Relaxed structures: Fm-3m CeO2(110) on R-3c LaAlO3(10-14)

2 cells of CeO2(110) on 1 of LaAlO3(10-14), with [001] along [1-210]; the film is strained by −1.3% and −1.4% in the plane and +1.5% along its normal. The learned potential PET-MAD placed the film on the substrate, for up to three pairs of terminations. DFT then relaxed up to 6 Å on each side of the interface, with the rest of the substrate held and the rest of the film rigid, and the same atoms of each slab alone.

The interface (14 Al, 20 Ce, 14 La and 82 O atoms), relaxed in r2SCAN+rVV10:
130
Lattice="5.3496 0 0 0 7.5583 0 0 0 50.4" pbc="T T F"
O 1.676 3.75 6.531
O 3.669 7.53 6.533
O 0.037 1.844 7.504
La 2.666 1.843 7.481
La 2.683 5.625 7.48
O 5.315 5.625 7.502
Al 0.211 3.741 7.622
Al 5.137 7.52 7.623
O 3.907 3.704 8.631
O 1.441 7.483 8.636
O 4.159 0.001 9.132
O 1.188 3.781 9.131
La 0.007 1.851 10.235
O 2.598 1.855 10.209
Al 2.676 3.744 10.214
O 2.753 5.633 10.209
La 5.341 5.63 10.235
Al 2.672 7.523 10.215
O 4.128 3.674 11.428
O 1.222 7.453 11.429
O 3.88 0.045 11.696
O 1.469 3.824 11.696
O 0.15 1.861 12.89
La 2.675 1.861 12.89
Al 0 3.75 12.89
La 2.675 5.64 12.89
O 5.199 5.64 12.89
Al 0 7.53 12.89
O 3.937 3.647 14.15
O 1.413 7.427 14.15
O 4.087 0.081 14.3
O 1.262 3.861 14.3
La 0 1.868 15.559
O 2.524 1.868 15.559
Al 2.675 3.758 15.559
La 0 5.647 15.559
O 2.825 5.647 15.559
Al 2.675 7.537 15.559
O 4.087 3.655 16.819
O 1.262 7.434 16.819
O 3.937 0.089 16.969
O 1.413 3.868 16.969
O 0.15 1.875 18.229
La 2.675 1.875 18.229
Al 0 3.765 18.229
La 2.675 5.654 18.229
O 5.199 5.654 18.229
Al 0 7.544 18.229
O 3.872 3.694 19.408
O 1.479 7.472 19.407
O 4.138 0.056 19.74
O 1.212 3.836 19.74
La 0.019 1.886 20.831
La 5.331 5.665 20.831
O 2.595 1.885 20.913
O 2.756 5.664 20.917
Al 2.709 3.77 20.958
Al 2.641 7.55 20.958
O 4.256 3.73 21.923
O 1.094 7.511 21.923
O 3.714 0.043 22.703
O 1.638 3.82 22.703
Al 5.259 3.773 23.344
Al 0.093 7.553 23.344
O 0.072 1.889 23.504
O 5.281 5.669 23.5
La 2.694 5.653 24.046
La 2.662 1.875 24.053
O 4.012 3.743 24.661
O 1.343 7.52 24.659
O 4.004 1.604 26.381
O 1.352 2.025 26.433
O 1.358 5.382 26.378
O 4.011 5.806 26.435
Ce 5.288 3.712 26.566
Ce 0.077 7.491 26.567
Ce 2.682 1.821 28.346
O 3.999 3.702 28.347
Ce 2.688 5.6 28.346
O 1.371 7.48 28.346
O 1.324 3.723 28.487
O 4.045 7.503 28.489
O 1.356 1.792 30.338
O 4.015 1.854 30.35
O 1.357 5.633 30.35
O 4.015 5.571 30.339
Ce 0.022 3.713 30.372
Ce 0.002 7.492 30.372
Ce 2.688 1.823 32.291
O 1.345 3.713 32.29
O 4.032 3.712 32.291
Ce 2.688 5.603 32.291
O 1.345 7.492 32.29
O 4.032 7.491 32.291
O 1.357 1.823 34.236
O 4.019 1.823 34.235
Ce 0.014 3.713 34.235
O 1.357 5.602 34.236
O 4.019 5.603 34.235
Ce 0.014 7.492 34.235
Ce 2.688 1.823 36.18
O 1.345 3.713 36.18
O 4.032 3.712 36.181
Ce 2.688 5.603 36.18
O 1.345 7.492 36.18
O 4.032 7.491 36.181
O 1.357 1.823 38.126
O 4.019 1.823 38.125
Ce 0.014 3.713 38.125
O 1.357 5.602 38.126
O 4.019 5.603 38.125
Ce 0.014 7.492 38.125
Ce 2.688 1.826 40.02
Ce 2.688 5.605 40.02
O 1.347 3.712 40.061
O 4.032 3.712 40.062
O 1.347 7.492 40.061
O 4.032 7.491 40.062
O 1.358 1.823 42.003
O 4.008 1.822 42
O 1.358 5.602 42.003
O 4.008 5.601 42
Ce 0.011 3.714 42.099
Ce 0.011 7.493 42.099
Ce 2.687 1.825 43.787
Ce 2.687 5.605 43.787
O 1.407 3.713 43.911
O 3.975 3.707 43.906
O 1.407 7.493 43.911
O 3.975 7.486 43.906

The strained slab of Fm-3m CeO2(110) alone (20 Ce and 40 O atoms), relaxed in r2SCAN+rVV10:
60
Lattice="5.3496 0 0 0 7.5583 0 0 0 30.72" pbc="T T F"
O 1.288 1.806 6.638
O 4.076 1.808 6.638
O 1.288 5.585 6.638
O 4.076 5.587 6.638
Ce 0.007 3.698 6.768
Ce 0.007 7.478 6.768
Ce 2.682 1.807 8.476
Ce 2.682 5.587 8.476
O 1.334 3.697 8.553
O 4.031 3.698 8.553
O 1.334 7.476 8.553
O 4.031 7.477 8.553
O 1.349 1.808 10.495
O 4.016 1.808 10.495
Ce 0.008 3.697 10.525
O 1.349 5.587 10.495
O 4.016 5.587 10.495
Ce 0.008 7.477 10.525
Ce 2.683 1.808 12.441
O 1.339 3.698 12.441
O 4.027 3.697 12.442
Ce 2.683 5.588 12.441
O 1.339 7.477 12.441
O 4.027 7.476 12.442
O 1.352 1.808 14.387
O 4.014 1.808 14.386
Ce 0.008 3.698 14.386
O 1.352 5.587 14.387
O 4.014 5.588 14.386
Ce 0.008 7.477 14.386
Ce 2.683 1.808 16.331
O 1.339 3.698 16.331
O 4.027 3.697 16.331
Ce 2.683 5.588 16.331
O 1.339 7.477 16.331
O 4.027 7.476 16.331
O 1.352 1.808 18.276
O 4.014 1.808 18.276
Ce 0.008 3.698 18.276
O 1.352 5.587 18.276
O 4.014 5.588 18.276
Ce 0.008 7.477 18.276
Ce 2.683 1.811 20.17
O 1.341 3.698 20.212
O 4.026 3.697 20.213
Ce 2.683 5.59 20.17
O 1.341 7.477 20.212
O 4.026 7.476 20.213
O 1.353 1.808 22.154
O 4.003 1.807 22.15
Ce 0.006 3.699 22.25
O 1.353 5.587 22.154
O 4.003 5.586 22.15
Ce 0.006 7.478 22.25
Ce 2.682 1.81 23.937
Ce 2.682 5.59 23.937
O 1.402 3.698 24.062
O 3.97 3.692 24.057
O 1.402 7.478 24.062
O 3.97 7.471 24.057

The interface (14 Al, 20 Ce, 14 La and 82 O atoms), relaxed in r2SCAN+rVV10:
130
Lattice="5.3496 0 0 0 7.5583 0 0 0 51.2" pbc="T T F"
O 4.331 3.742 6.891
O 4.316 7.544 6.935
O 2.484 1.871 7.799
La 5.292 1.87 7.892
O 2.603 5.635 7.859
La 5.268 5.641 7.856
Al 2.841 3.738 7.981
Al 2.821 7.549 8.003
O 1.249 7.492 9.08
O 1.307 3.794 9.157
O 3.935 3.668 9.407
O 3.873 0.053 9.474
O 0.126 1.863 10.617
La 2.646 1.879 10.642
Al 5.344 3.751 10.597
La 2.647 5.626 10.595
O 5.26 5.645 10.578
Al 0.007 7.535 10.596
O 1.434 7.44 11.838
O 1.331 3.849 11.941
O 4.011 3.67 11.952
O 4.123 0.06 12.059
La 0 1.868 13.272
O 2.524 1.868 13.272
Al 2.675 3.758 13.272
La 0 5.647 13.272
O 2.825 5.647 13.272
Al 2.675 7.537 13.272
O 4.087 3.655 14.532
O 1.262 7.434 14.532
O 3.937 0.089 14.682
O 1.413 3.868 14.682
O 0.15 1.875 15.942
La 2.675 1.875 15.942
Al 0 3.765 15.942
La 2.675 5.654 15.942
O 5.199 5.654 15.942
Al 0 7.544 15.942
O 3.937 3.662 17.202
O 1.413 7.441 17.202
O 4.087 0.096 17.352
O 1.262 3.875 17.352
La 0 1.882 18.612
O 2.524 1.882 18.612
Al 2.675 3.772 18.612
La 0 5.662 18.612
O 2.825 5.662 18.612
Al 2.675 7.551 18.612
O 4.128 3.639 19.821
O 4.034 0.131 19.918
O 1.357 7.462 19.998
O 1.447 3.878 20.095
La 2.659 1.877 21.171
O 5.174 5.665 21.179
Al 5.329 3.817 21.331
La 2.659 5.685 21.303
Al 5.32 7.52 21.328
O 0.187 1.896 21.361
O 3.871 0.16 22.438
O 3.808 3.639 22.375
O 1.134 7.387 22.89
O 1.071 3.957 22.973
Al 2.729 3.797 23.758
Al 2.744 7.543 23.767
O 2.377 1.888 23.896
La 5.285 1.886 23.949
O 2.785 5.672 23.923
La 5.317 5.663 24.797
O 4.024 3.681 25.05
O 4.026 0.095 25.076
O 1.572 5.669 26.758
O 1.657 1.889 26.956
O 4.271 5.662 27.048
Ce 3.017 0.044 27.143
Ce 3.017 3.732 27.14
O 4.271 1.893 27.231
Ce 0.327 1.89 28.938
Ce 0.315 5.668 28.914
O 1.669 3.806 28.957
O 4.339 3.813 29.006
O 1.668 7.532 28.959
O 4.339 7.524 29.003
O 1.665 1.891 30.91
O 4.345 1.89 30.917
Ce 3.005 3.787 30.938
O 1.66 5.669 30.916
O 4.348 5.67 30.929
Ce 3.005 7.552 30.938
O 1.672 0.001 32.864
O 4.334 0.002 32.863
Ce 0.329 1.892 32.863
O 1.672 3.78 32.864
O 4.334 3.781 32.863
Ce 0.329 5.671 32.863
Ce 3.003 0.002 34.808
O 1.659 1.892 34.808
O 4.347 1.891 34.809
Ce 3.003 3.781 34.808
O 1.659 5.671 34.808
O 4.347 5.67 34.809
O 1.672 0.001 36.753
O 4.334 0.002 36.753
Ce 0.329 1.892 36.753
O 1.672 3.78 36.753
O 4.334 3.781 36.753
Ce 0.329 5.671 36.753
Ce 3.003 0.002 38.698
O 1.659 1.892 38.698
O 4.347 1.891 38.698
Ce 3.003 3.781 38.698
O 1.659 5.671 38.698
O 4.347 5.67 38.698
O 1.672 0 40.635
O 4.336 0.002 40.633
Ce 0.329 1.894 40.592
O 1.672 3.78 40.635
O 4.336 3.781 40.633
Ce 0.329 5.673 40.592
O 1.649 1.89 42.572
O 4.348 1.891 42.576
O 1.649 5.669 42.572
O 4.348 5.67 42.576
Ce 3.001 0.003 42.672
Ce 3.001 3.782 42.672
Ce 0.327 1.894 44.359
Ce 0.327 5.673 44.359
O 4.397 0.002 44.483
O 1.615 3.775 44.479
O 4.397 3.782 44.483
O 1.615 7.554 44.479

The interface (14 Al, 20 Ce, 14 La and 82 O atoms), relaxed in r2SCAN+rVV10:
130
Lattice="5.3496 0 0 0 7.5583 0 0 0 50.4" pbc="T T F"
O 3.652 3.746 6.522
O 1.693 7.523 6.519
O 0.055 1.879 7.482
La 2.665 1.887 7.486
La 2.684 5.663 7.486
O 5.296 5.656 7.484
Al 5.129 3.759 7.606
Al 0.22 7.539 7.606
O 3.93 0.034 8.664
O 1.417 3.813 8.669
O 4.14 3.696 9.096
O 1.208 7.476 9.095
La 0.002 1.863 10.234
O 2.571 1.865 10.212
Al 2.689 3.753 10.218
O 2.78 5.645 10.211
La 5.347 5.641 10.235
Al 2.66 7.532 10.217
O 4.055 0.058 11.508
O 1.296 3.838 11.51
O 3.959 3.661 11.618
O 1.392 7.439 11.619
O 0.15 1.861 12.893
La 2.675 1.861 12.893
Al 0 3.75 12.893
La 2.675 5.64 12.893
O 5.199 5.64 12.893
Al 0 7.53 12.893
O 3.937 3.647 14.153
O 1.413 7.427 14.153
O 4.087 0.081 14.303
O 1.262 3.861 14.303
La 0 1.868 15.563
O 2.524 1.868 15.563
Al 2.675 3.758 15.563
La 0 5.647 15.563
O 2.825 5.647 15.563
Al 2.675 7.537 15.563
O 4.087 3.655 16.822
O 1.262 7.434 16.822
O 3.937 0.089 16.972
O 1.413 3.868 16.972
O 0.15 1.875 18.232
La 2.675 1.875 18.232
Al 0 3.765 18.232
La 2.675 5.654 18.232
O 5.199 5.654 18.232
Al 0 7.544 18.232
O 3.936 0.073 19.484
O 1.415 3.853 19.483
O 4.083 3.682 19.675
O 1.268 7.46 19.676
La 0.019 1.876 20.837
La 5.332 5.654 20.838
O 2.566 1.868 20.912
O 2.785 5.648 20.918
Al 2.628 3.762 20.962
Al 2.726 7.543 20.962
O 4.242 0.045 21.964
O 1.112 3.822 21.962
O 3.738 3.684 22.675
O 1.619 7.467 22.682
Al 0.099 3.761 23.365
Al 5.257 7.542 23.366
O 0.109 1.863 23.532
O 5.245 5.64 23.528
La 2.697 5.674 24.046
La 2.663 1.893 24.056
O 4.004 0.032 24.68
O 1.358 3.814 24.675
O 4.008 2.213 26.369
O 1.368 5.992 26.362
O 1.355 1.785 26.466
O 4.023 5.565 26.475
Ce 5.296 0.096 26.579
Ce 0.084 3.876 26.58
O 4.007 0.117 28.36
Ce 2.687 1.99 28.358
O 1.378 3.896 28.357
Ce 2.699 5.77 28.359
O 1.332 0.074 28.498
O 4.053 3.853 28.503
O 1.365 2.017 30.345
O 4.024 5.797 30.346
Ce 0.031 0.097 30.385
O 4.023 1.955 30.368
Ce 0.011 3.877 30.384
O 1.366 5.735 30.367
O 1.354 0.099 32.303
O 4.041 0.098 32.303
Ce 2.698 1.988 32.303
O 1.354 3.878 32.303
O 4.041 3.877 32.303
Ce 2.698 5.767 32.303
Ce 0.023 0.098 34.247
O 1.366 1.987 34.248
O 4.029 1.988 34.247
Ce 0.023 3.878 34.247
O 1.366 5.766 34.248
O 4.029 5.767 34.247
O 1.354 0.099 36.192
O 4.041 0.098 36.193
Ce 2.698 1.988 36.192
O 1.354 3.878 36.192
O 4.041 3.877 36.193
Ce 2.698 5.767 36.192
Ce 0.023 0.098 38.137
O 1.366 1.987 38.138
O 4.029 1.988 38.137
Ce 0.023 3.878 38.137
O 1.366 5.766 38.138
O 4.029 5.767 38.137
Ce 2.698 1.99 40.032
Ce 2.698 5.769 40.032
O 1.356 0.098 40.073
O 4.041 0.097 40.074
O 1.356 3.877 40.073
O 4.041 3.876 40.074
O 1.368 1.987 42.015
O 4.018 1.986 42.012
O 1.368 5.766 42.015
O 4.018 5.765 42.012
Ce 0.02 0.099 42.111
Ce 0.02 3.878 42.111
Ce 2.696 1.99 43.799
Ce 2.696 5.769 43.799
O 1.416 0.099 43.923
O 3.985 0.092 43.918
O 1.416 3.878 43.923
O 3.985 3.871 43.918
